Relaxed structures: P31c Ge3N4(10-10) on P63/mmc InGaO3(0001)

2 cells of Ge3N4(10-10) on 10 of InGaO3(0001), with [0001] along [01-10]; the film is strained by +1.2% and −3.1% in the plane and +0.7% along its normal. The learned potential PET-MAD placed the film on the substrate, for up to three pairs of terminations. DFT then relaxed up to 6 Å on each side of the interface, with the rest of the substrate held and the rest of the film rigid, and the same atoms of each slab alone.

The interface (30 Ga, 72 Ge, 30 In, 96 N and 90 O atoms), relaxed in r2SCAN+rVV10:
318
Lattice="-4.9823 -2.8765 0 8.3038 -14.3826 0 0 0 53.76" pbc="T T F"
O 4.586 -14.615 6.558
O 2.925 -11.739 6.558
O 1.264 -8.862 6.558
O -0.396 -5.986 6.558
O -2.057 -3.109 6.558
Ga 3.694 -13.212 7.259
Ga 2.033 -10.335 7.259
Ga 0.373 -7.459 7.259
Ga -1.288 -4.582 7.259
Ga -2.949 -1.706 7.259
O 3.365 -13.398 9.04
O 1.704 -10.522 9.04
O 0.043 -7.645 9.04
O -1.617 -4.769 9.04
O -3.278 -1.892 9.04
O 6.601 -13.447 9.123
O 4.94 -10.571 9.123
O 3.28 -7.694 9.123
O 1.619 -4.818 9.123
O -0.042 -1.941 9.123
In 6.601 -11.53 10.078
In 4.94 -8.653 10.078
In 3.279 -5.777 10.078
In 1.618 -2.9 10.078
In -0.042 -0.024 10.078
In 5.013 -14.364 10.235
In 3.352 -11.488 10.235
In 1.691 -8.611 10.235
In 0.03 -5.734 10.235
In -1.63 -2.858 10.235
O 3.332 -15.334 11.165
O 6.632 -15.346 11.242
O 1.671 -12.458 11.165
O 4.971 -12.469 11.242
O 0.01 -9.581 11.165
O 3.31 -9.593 11.242
O -1.651 -6.705 11.165
O 1.65 -6.716 11.242
O -3.311 -3.828 11.165
O -0.011 -3.84 11.242
Ga 3.322 -15.341 13.159
O 4.982 -14.383 13.159
Ga 1.661 -12.465 13.159
Ga 4.982 -12.465 13.159
O 3.322 -11.506 13.159
O 6.643 -11.506 13.159
Ga 0 -9.588 13.159
Ga 3.322 -9.588 13.159
O 1.661 -8.63 13.159
O 4.982 -8.63 13.159
Ga -1.661 -6.712 13.159
Ga 1.661 -6.712 13.159
O 0 -5.753 13.159
O 3.321 -5.753 13.159
Ga -3.321 -3.835 13.159
Ga 0 -3.835 13.159
O -1.661 -2.876 13.159
O 1.661 -2.876 13.159
Ga -1.661 -0.959 13.159
O 0 0 13.159
O 3.322 -15.341 15.114
O 1.661 -12.465 15.114
O 4.982 -12.465 15.114
O 0 -9.588 15.114
O 3.322 -9.588 15.114
O -1.661 -6.712 15.114
O 1.661 -6.712 15.114
O -3.321 -3.835 15.114
O 0 -3.835 15.114
O -1.661 -0.959 15.114
In 4.982 -14.383 16.166
In 3.322 -11.506 16.166
In 6.643 -11.506 16.166
In 1.661 -8.63 16.166
In 4.982 -8.63 16.166
In 0 -5.753 16.166
In 3.321 -5.753 16.166
In -1.661 -2.876 16.166
In 1.661 -2.876 16.166
In 0 0 16.166
O 3.322 -13.424 17.218
O 6.643 -13.424 17.218
O 1.661 -10.547 17.218
O 4.982 -10.547 17.218
O 0 -7.671 17.218
O 3.322 -7.671 17.218
O -1.661 -4.794 17.218
O 1.661 -4.794 17.218
O -3.321 -1.918 17.218
O 0 -1.918 17.218
O 4.982 -14.383 19.173
Ga 3.322 -13.424 19.173
Ga 6.643 -13.424 19.173
O 3.322 -11.506 19.173
O 6.643 -11.506 19.173
Ga 1.661 -10.547 19.173
Ga 4.982 -10.547 19.173
O 1.661 -8.63 19.173
O 4.982 -8.63 19.173
Ga 0 -7.671 19.173
Ga 3.322 -7.671 19.173
O 0 -5.753 19.173
O 3.321 -5.753 19.173
Ga -1.661 -4.794 19.173
Ga 1.661 -4.794 19.173
O -1.661 -2.876 19.173
O 1.661 -2.876 19.173
Ga -3.321 -1.918 19.173
Ga 0 -1.918 19.173
O 0 0 19.173
O 3.281 -7.713 21.018
O 4.963 -16.308 21.122
O 3.213 -13.423 21.148
O 6.682 -13.357 21.12
O 1.707 -10.571 21.115
O 4.97 -10.575 21.126
O 0.063 -1.848 21.075
O -0.027 -7.542 21.242
O -1.628 -4.932 21.189
O 1.686 -4.817 21.165
In 3.309 -5.815 21.923
In 5.014 -8.706 21.978
In 1.589 -8.656 22.089
In 1.624 -2.854 22.113
In -1.575 -2.808 22.109
In 3.307 -17.198 22.211
In 5.029 -14.341 22.179
In 3.309 -11.532 22.265
In 6.611 -11.518 22.365
In 0.013 -5.754 22.606
O -0.125 -9.714 23.042
O 0.052 -3.787 23.111
O 4.895 -12.463 23.163
O 3.239 -9.303 23.184
O -3.143 -3.823 23.158
O -1.613 -0.939 23.154
O 3.406 -15.229 23.309
O 1.942 -6.834 23.318
O 1.595 -12.333 23.447
Ga 3.546 -7.609 24.196
O -1.342 -6.401 24.215
Ga -3.199 -3.894 24.947
O 6.464 -11.673 25.079
Ga 3.129 -15.165 25.209
O 0.697 -2.443 25.15
O 3.881 -16.871 25.25
Ga 1.187 -12.807 25.307
O 4.515 -8.989 25.257
O -1.161 -9.116 25.416
Ga -1.325 -6.983 25.963
Ge -0.362 -2.498 26.487
N -2.239 -3.114 26.577
N 1.749 -9.965 26.728
Ge 3.503 -9.369 26.668
Ge -0.018 -9.435 26.77
Ge -3.996 -2.418 27.006
N 3.794 -15.089 27.147
N 1.602 -12.835 27.287
N 4.028 -11.011 27.352
N -0.236 -7.738 27.362
N -2.338 -5.941 27.4
N 0.03 -4.074 27.4
N -0.062 -0.991 27.468
N 4.015 -7.904 27.575
Ge 2.319 -11.347 27.922
Ge -1.665 -4.394 27.946
Ge 5.448 -10.788 28.463
Ge 1.383 -3.723 28.547
Ge 3.258 -14.924 28.906
Ge -0.847 -7.769 29.088
N 6.425 -12.149 29.279
Ge -0.184 -0.979 29.265
Ge 3.975 -8.059 29.357
N 2.321 -5.019 29.4
N 3.972 -16.603 29.526
N -1.896 -3.871 29.728
N 6.422 -15.201 29.834
N 2.239 -11.054 29.756
N 4.798 -9.633 29.811
N 0.68 -2.491 29.807
N -0.262 -9.359 29.857
N 2.248 -8.024 29.854
N 3.952 -13.56 29.956
N -0.192 -6.338 30.025
Ge 5.774 -13.536 30.33
Ge 1.436 -9.537 30.414
Ge 1.617 -6.384 30.373
Ge -2.723 -2.344 30.379
Ge 3.004 -12.276 30.911
Ge -1.147 -5.072 30.934
Ge 4.968 -9.918 31.588
Ge 0.821 -2.735 31.596
N 4.258 -11.515 32.03
N 0.106 -4.323 32.03
N 6.226 -13.613 32.146
N 1.738 -12.905 32.059
N 2.074 -6.421 32.146
N -2.414 -5.714 32.059
N 1.544 -9.438 32.215
N -2.608 -2.247 32.215
N 4.318 -8.491 32.539
N 0.166 -1.299 32.539
Ge 6.722 -15.243 32.833
Ge 2.57 -8.052 32.833
Ge 5.177 -12.566 33.233
Ge 1.025 -5.374 33.233
Ge 0.608 -10.407 33.444
Ge -3.543 -3.216 33.444
Ge 2.154 -13.084 33.843
Ge -1.997 -5.892 33.843
N 3.903 -13.524 34.138
N -0.249 -6.333 34.138
N 6.115 -11.597 34.462
N 1.659 -11.454 34.531
N 1.963 -4.406 34.462
N -2.493 -4.263 34.531
N 3.842 -16.549 34.649
N 6.304 -15.064 34.618
N -0.31 -9.358 34.649
N 2.152 -7.873 34.618
Ge 4.548 -14.945 35.105
Ge 0.396 -7.753 35.105
Ge 7.588 -14.46 35.74
Ge 3.436 -7.268 35.74
Ge 6.018 -11.732 36.288
Ge 1.208 -11.448 36.311
Ge 1.866 -4.54 36.288
Ge -2.944 -4.256 36.311
N 4.378 -8.594 36.591
N 0.227 -1.403 36.591
N 4.407 -14.662 36.917
N 6.898 -13.224 36.916
N 1.84 -13.083 36.889
N 4.332 -11.645 36.944
N 0.255 -7.47 36.917
N 2.746 -6.032 36.916
N -2.312 -5.891 36.889
N 0.18 -4.453 36.944
N 1.888 -10.033 37.242
N -2.264 -2.842 37.242
Ge 3.525 -13.17 37.545
Ge 3.7 -10.01 37.522
Ge -0.627 -5.979 37.545
Ge -0.452 -2.818 37.522
Ge 5.1 -15.897 38.094
Ge 0.948 -8.705 38.094
Ge 7.04 -13.506 38.729
Ge 2.888 -6.315 38.729
N 3.814 -16.501 39.215
N 6.334 -15.11 39.186
N -0.338 -9.31 39.215
N 2.182 -7.919 39.186
N 4.15 -10.017 39.302
N -0.002 -2.826 39.302
N 3.62 -13.034 39.371
N -0.532 -5.843 39.371
N 6.394 -12.086 39.695
N 2.242 -4.895 39.695
Ge 4.646 -11.647 39.989
Ge 0.494 -4.456 39.989
Ge 3.101 -8.97 40.389
Ge -1.051 -1.779 40.389
Ge 2.684 -14.003 40.6
Ge -1.468 -6.812 40.6
Ge 4.23 -16.679 40.999
Ge 0.078 -9.488 40.999
N 1.827 -9.929 41.294
N -2.325 -2.737 41.294
N 4.039 -8.002 41.618
N -0.113 -0.81 41.618
N 3.735 -15.05 41.688
N -0.417 -7.858 41.688
N 1.766 -12.954 41.805
N 4.228 -11.468 41.774
N -2.386 -5.763 41.805
N 0.076 -4.277 41.774
Ge 2.478 -11.366 42.227
Ge -1.674 -4.174 42.227
Ge 5.523 -10.86 42.895
Ge 1.371 -3.669 42.895
Ge 3.963 -8.126 43.441
Ge -0.189 -0.934 43.441
Ge 3.304 -15.01 43.513
Ge -0.848 -7.818 43.513
N 6.465 -12.106 43.85
N 2.313 -4.914 43.85
N 3.972 -16.665 43.974
N 2.334 -11.102 44.008
N 4.849 -9.608 44.038
N -0.18 -9.474 43.974
N -1.818 -3.911 44.008
N 0.698 -2.417 44.038
N 6.588 -15.246 44.419
N 2.436 -8.055 44.419
N 3.978 -13.669 44.539
Ge 1.499 -9.596 44.548
N -0.174 -6.478 44.539
Ge -2.653 -2.405 44.548
Ge 2.996 -12.303 45.248
Ge -1.156 -5.112 45.248
Ge 5.6 -12.963 45.275
Ge 1.448 -5.772 45.275
Ge 4.978 -10.036 45.832
Ge 0.826 -2.845 45.832
N 4.464 -11.685 46.109
N 0.312 -4.494 46.109
Ge 6.904 -15.11 46.363
N 1.623 -9.442 46.442
Ge 2.752 -7.918 46.363
N -2.529 -2.25 46.442
N 1.689 -12.511 46.504
N -2.462 -5.32 46.504
N 6.536 -13.463 46.71
N 2.384 -6.272 46.71
N 4.307 -8.674 46.938
N 0.155 -1.483 46.938
Ge 1.023 -10.933 47.175
Ge -3.129 -3.742 47.175

The strained slab of P31c Ge3N4(10-10) alone (72 Ge and 96 N atoms), relaxed in r2SCAN+rVV10:
168
Lattice="-4.9823 -2.8765 0 8.3038 -14.3826 0 0 0 33.6" pbc="T T F"
Ge 3.514 -9.498 6.631
Ge -0.638 -2.306 6.63
N 1.83 -10.112 6.795
N -2.322 -2.921 6.795
N 4.057 -14.888 6.991
N -0.094 -7.697 6.991
N 4.169 -11.088 7.229
N 0.017 -3.897 7.229
Ge 4.428 -16.532 7.348
Ge 0.277 -9.34 7.348
N 4.109 -7.983 7.26
N -0.042 -0.792 7.259
N 1.957 -13.144 7.593
N -2.195 -5.952 7.593
Ge 2.469 -11.5 7.891
Ge -1.682 -4.308 7.89
Ge 3.12 -14.403 8.432
Ge -1.031 -7.211 8.432
Ge 5.484 -10.885 8.481
Ge 1.332 -3.693 8.481
N 6.486 -12.227 9.188
Ge 3.996 -8.154 9.161
N 2.334 -5.035 9.188
Ge -0.156 -0.963 9.161
N 4.107 -16.684 9.285
N -0.045 -9.493 9.285
N 6.47 -15.225 9.742
N 2.342 -11.058 9.677
N 4.813 -9.672 9.707
N 2.318 -8.034 9.743
N -1.81 -3.866 9.677
N 0.661 -2.481 9.707
N 3.986 -13.516 9.837
N -0.166 -6.325 9.837
Ge 5.804 -13.569 10.207
Ge 1.653 -6.377 10.207
Ge 1.476 -9.565 10.276
Ge -2.675 -2.373 10.276
Ge 3.035 -12.301 10.822
Ge -1.117 -5.11 10.822
Ge 4.968 -9.925 11.491
Ge 0.816 -2.734 11.491
N 1.737 -12.905 11.943
N 4.257 -11.514 11.915
N -2.415 -5.714 11.943
N 0.106 -4.323 11.915
N 6.225 -13.613 12.03
N 2.073 -6.421 12.03
N 1.543 -9.438 12.099
N -2.609 -2.247 12.099
N 4.317 -8.491 12.424
N 0.165 -1.299 12.424
Ge 6.721 -15.243 12.718
Ge 2.569 -8.052 12.718
Ge 5.176 -12.566 13.117
Ge 1.024 -5.374 13.117
Ge 0.608 -10.407 13.329
Ge -3.544 -3.216 13.329
Ge 2.154 -13.084 13.727
Ge -1.998 -5.892 13.727
N 3.902 -13.524 14.022
N -0.25 -6.333 14.022
N 6.114 -11.597 14.346
N 1.962 -4.406 14.346
N 1.658 -11.454 14.416
N -2.494 -4.263 14.416
N 3.841 -16.549 14.533
N 6.303 -15.064 14.502
N -0.311 -9.358 14.533
N 2.151 -7.873 14.502
Ge 4.547 -14.945 14.989
Ge 0.395 -7.753 14.989
Ge 7.587 -14.459 15.624
Ge 3.435 -7.268 15.624
Ge 6.017 -11.732 16.172
Ge 1.207 -11.447 16.196
Ge 1.865 -4.54 16.172
Ge -2.945 -4.256 16.196
N 4.378 -8.594 16.476
N 0.226 -1.403 16.476
N 4.406 -14.661 16.802
N 6.897 -13.224 16.801
N 1.839 -13.083 16.774
N 4.331 -11.644 16.829
N 0.254 -7.47 16.802
N 2.745 -6.032 16.801
N -2.313 -5.891 16.774
N 0.179 -4.453 16.829
N 1.887 -10.033 17.126
N -2.265 -2.841 17.126
Ge 3.524 -13.17 17.43
Ge 3.699 -10.009 17.406
Ge -0.628 -5.978 17.43
Ge -0.452 -2.818 17.406
Ge 5.099 -15.896 17.978
Ge 0.947 -8.705 17.978
Ge 7.039 -13.506 18.613
Ge 2.887 -6.315 18.613
N 3.813 -16.501 19.099
N 6.333 -15.11 19.071
N -0.339 -9.31 19.099
N 2.182 -7.919 19.071
N 4.149 -10.017 19.186
N -0.003 -2.826 19.186
N 3.619 -13.034 19.255
N -0.533 -5.843 19.255
N 6.393 -12.086 19.58
N 2.241 -4.895 19.58
Ge 4.645 -11.647 19.874
Ge 0.493 -4.456 19.874
Ge 3.1 -8.97 20.274
Ge -1.052 -1.779 20.274
Ge 2.684 -14.003 20.485
Ge -1.468 -6.812 20.485
Ge 4.23 -16.679 20.884
Ge 0.078 -9.488 20.884
N 1.826 -9.929 21.178
N -2.326 -2.737 21.178
N 4.038 -8.002 21.503
N -0.114 -0.81 21.503
N 3.734 -15.049 21.572
N -0.418 -7.858 21.572
N 1.765 -12.954 21.689
N 4.227 -11.468 21.658
N -2.387 -5.762 21.689
N 0.075 -4.277 21.658
Ge 2.478 -11.366 22.111
Ge -1.674 -4.174 22.111
Ge 5.522 -10.86 22.78
Ge 1.37 -3.669 22.78
Ge 3.962 -8.126 23.326
Ge -0.19 -0.934 23.326
Ge 3.304 -15.009 23.398
Ge -0.848 -7.818 23.398
N 6.464 -12.105 23.735
N 2.312 -4.914 23.735
N 3.972 -16.665 23.859
N 2.333 -11.102 23.892
N 4.849 -9.608 23.922
N -0.18 -9.474 23.859
N -1.819 -3.911 23.892
N 0.697 -2.417 23.922
N 6.587 -15.246 24.303
N 2.435 -8.055 24.303
N 3.977 -13.669 24.423
Ge 1.498 -9.596 24.432
N -0.175 -6.478 24.423
Ge -2.654 -2.405 24.432
Ge 2.995 -12.303 25.133
Ge -1.157 -5.112 25.133
Ge 5.599 -12.963 25.16
Ge 1.447 -5.771 25.16
Ge 4.978 -10.036 25.716
Ge 0.826 -2.845 25.716
N 4.463 -11.685 25.994
N 0.311 -4.494 25.994
Ge 6.903 -15.109 26.248
Ge 2.751 -7.918 26.248
N 1.622 -9.442 26.326
N -2.53 -2.25 26.326
N 1.689 -12.511 26.389
N -2.463 -5.32 26.389
N 6.535 -13.463 26.595
N 2.383 -6.272 26.595
N 4.306 -8.674 26.822
N 0.154 -1.483 26.822
Ge 1.022 -10.933 27.059
Ge -3.129 -3.742 27.059
